Relaxed structures from a DFT study of GeH4 adsorbed on Si0.5Ge0.5(100)-(2×1), with one H on each dimer atom

They can include metastable forms and reference structures, such as a clean host or a free molecule. Learned potentials proposed many of the starting structures, and made any amorphous part.

A slab (Ge29H28Si28), relaxed in r2SCAN+rVV10 with the first 32 atoms held:
85
Lattice="11.0667 0 0 0 11.0667 0 0 0 28" pbc="T T F"
H 3.598 0.842 5.015
H 9.121 0.841 5.006
H 4.704 1.916 5.021
H 10.257 1.954 5.036
H 0.807 3.582 5.037
H 6.372 3.599 5.017
H 1.93 4.685 5.029
H 7.483 4.721 5.046
H 9.133 6.326 5.044
H 3.584 6.371 5
H 4.724 7.489 5.036
H 10.237 7.505 5.044
H 0.831 9.102 5.049
H 6.342 9.119 5.042
H 1.928 10.234 5.017
H 7.467 10.225 5.018
Ge 2.767 0 5.959
Ge 8.3 0 5.959
Si 0 2.767 5.959
Ge 5.533 2.767 5.959
Ge 2.767 5.533 5.959
Si 8.3 5.533 5.959
Si 0 8.3 5.959
Si 5.533 8.3 5.959
Si 1.383 1.383 7.343
Ge 6.917 1.383 7.343
Si 4.15 4.15 7.343
Ge 9.683 4.15 7.343
Si 1.383 6.917 7.343
Si 6.917 6.917 7.343
Ge 4.15 9.683 7.343
Ge 9.683 9.683 7.343
Si 2.724 2.806 8.674
Si 0.05 5.513 8.703
Ge 5.534 5.533 8.721
Ge 2.753 8.278 8.742
Si 8.258 8.304 8.688
Si 5.551 11.047 8.714
Ge 11.063 0.046 8.761
Ge 8.333 2.739 8.787
Ge 4.119 1.384 9.984
Ge 9.665 6.901 9.986
Si 1.366 4.126 10.134
Si 6.933 4.162 10.059
Si 1.394 9.701 10.056
Si 9.714 1.397 10.232
Ge 4.163 6.92 10.22
Ge 6.909 9.67 10.171
Ge 5.536 2.773 11.365
Si 8.28 5.543 11.354
Ge 11.05 8.326 11.364
Si 2.769 11.056 11.353
Si 0.035 2.762 11.581
Ge 2.728 5.491 11.61
Si 5.54 8.308 11.637
Ge 8.342 11.06 11.645
Si 1.46 1.285 12.821
Si 6.991 6.841 12.838
Si 4.085 9.776 12.832
Ge 6.827 1.44 12.941
Ge 4.223 4.076 12.941
Ge 9.631 4.238 12.85
Ge 1.286 6.983 12.921
Si 9.782 9.607 12.923
Si 4.99 0.457 14.111
Ge 3.257 2.179 14.144
Si 6.057 5.086 14.104
Si 10.526 6.048 14.132
Ge 8.799 7.777 14.122
Ge 2.275 8.868 14.116
Si 0.525 10.582 14.069
Ge 7.767 3.338 14.156
H 8.389 0.102 15.425
H 5.332 0.037 15.502
H 5.714 5.497 15.498
H 10.866 5.65 15.53
H 0.21 10.989 15.471
H 2.829 2.522 15.579
H 8.168 3.024 15.606
H 8.366 8.133 15.551
H 2.673 8.529 15.561
Ge 8.591 0.283 16.926
H 9.646 1.35 17.169
H 9.051 10.03 17.529
H 7.275 0.711 17.558

A slab (Ge29H28Si28), relaxed in r2SCAN+rVV10 with the first 32 atoms held:
85
Lattice="11.0667 0 0 0 11.0667 0 0 0 28" pbc="T T F"
H 3.598 0.842 5.015
H 9.121 0.841 5.006
H 4.704 1.916 5.021
H 10.257 1.954 5.036
H 0.807 3.582 5.037
H 6.372 3.599 5.017
H 1.93 4.685 5.029
H 7.483 4.721 5.046
H 9.133 6.326 5.044
H 3.584 6.371 5
H 4.724 7.489 5.036
H 10.237 7.505 5.044
H 0.831 9.102 5.049
H 6.342 9.119 5.042
H 1.928 10.234 5.017
H 7.467 10.225 5.018
Ge 2.767 0 5.959
Ge 8.3 0 5.959
Si 0 2.767 5.959
Ge 5.533 2.767 5.959
Ge 2.767 5.533 5.959
Si 8.3 5.533 5.959
Si 0 8.3 5.959
Si 5.533 8.3 5.959
Si 1.383 1.383 7.343
Ge 6.917 1.383 7.343
Si 4.15 4.15 7.343
Ge 9.683 4.15 7.343
Si 1.383 6.917 7.343
Si 6.917 6.917 7.343
Ge 4.15 9.683 7.343
Ge 9.683 9.683 7.343
Si 2.725 2.806 8.674
Si 0.05 5.513 8.703
Ge 5.534 5.533 8.721
Ge 2.753 8.278 8.742
Si 8.258 8.304 8.688
Si 5.55 11.047 8.715
Ge 11.062 0.046 8.76
Ge 8.332 2.74 8.787
Ge 4.12 1.384 9.985
Ge 9.665 6.901 9.985
Si 1.367 4.126 10.134
Si 6.933 4.162 10.06
Si 1.393 9.701 10.055
Si 9.713 1.397 10.231
Ge 4.164 6.919 10.22
Ge 6.908 9.668 10.171
Ge 5.538 2.772 11.368
Si 8.28 5.545 11.353
Ge 11.051 8.326 11.364
Si 2.767 11.057 11.351
Si 0.036 2.762 11.579
Ge 2.73 5.491 11.612
Si 5.539 8.306 11.638
Ge 8.341 11.059 11.644
Si 1.458 1.286 12.821
Ge 9.633 4.239 12.844
Si 6.991 6.84 12.841
Si 4.081 9.776 12.829
Ge 6.829 1.437 12.945
Ge 4.225 4.076 12.945
Ge 1.288 6.985 12.923
Si 9.783 9.607 12.92
Si 4.986 0.455 14.109
Ge 3.256 2.179 14.143
Si 6.063 5.082 14.109
Si 10.527 6.047 14.13
Ge 8.802 7.776 14.121
Ge 2.271 8.873 14.118
Si 0.518 10.587 14.072
Ge 7.777 3.335 14.156
H 5.315 0.024 15.499
H 8.278 0.069 15.482
H 5.721 5.494 15.503
H 10.867 5.646 15.526
H 0.19 10.996 15.469
H 2.83 2.52 15.58
H 8.199 3.022 15.601
H 8.376 8.133 15.552
H 2.674 8.534 15.563
Ge 8.24 0.263 16.994
H 9.511 0.966 17.445
H 7.03 1.108 17.361
H 8.137 9.97 17.67
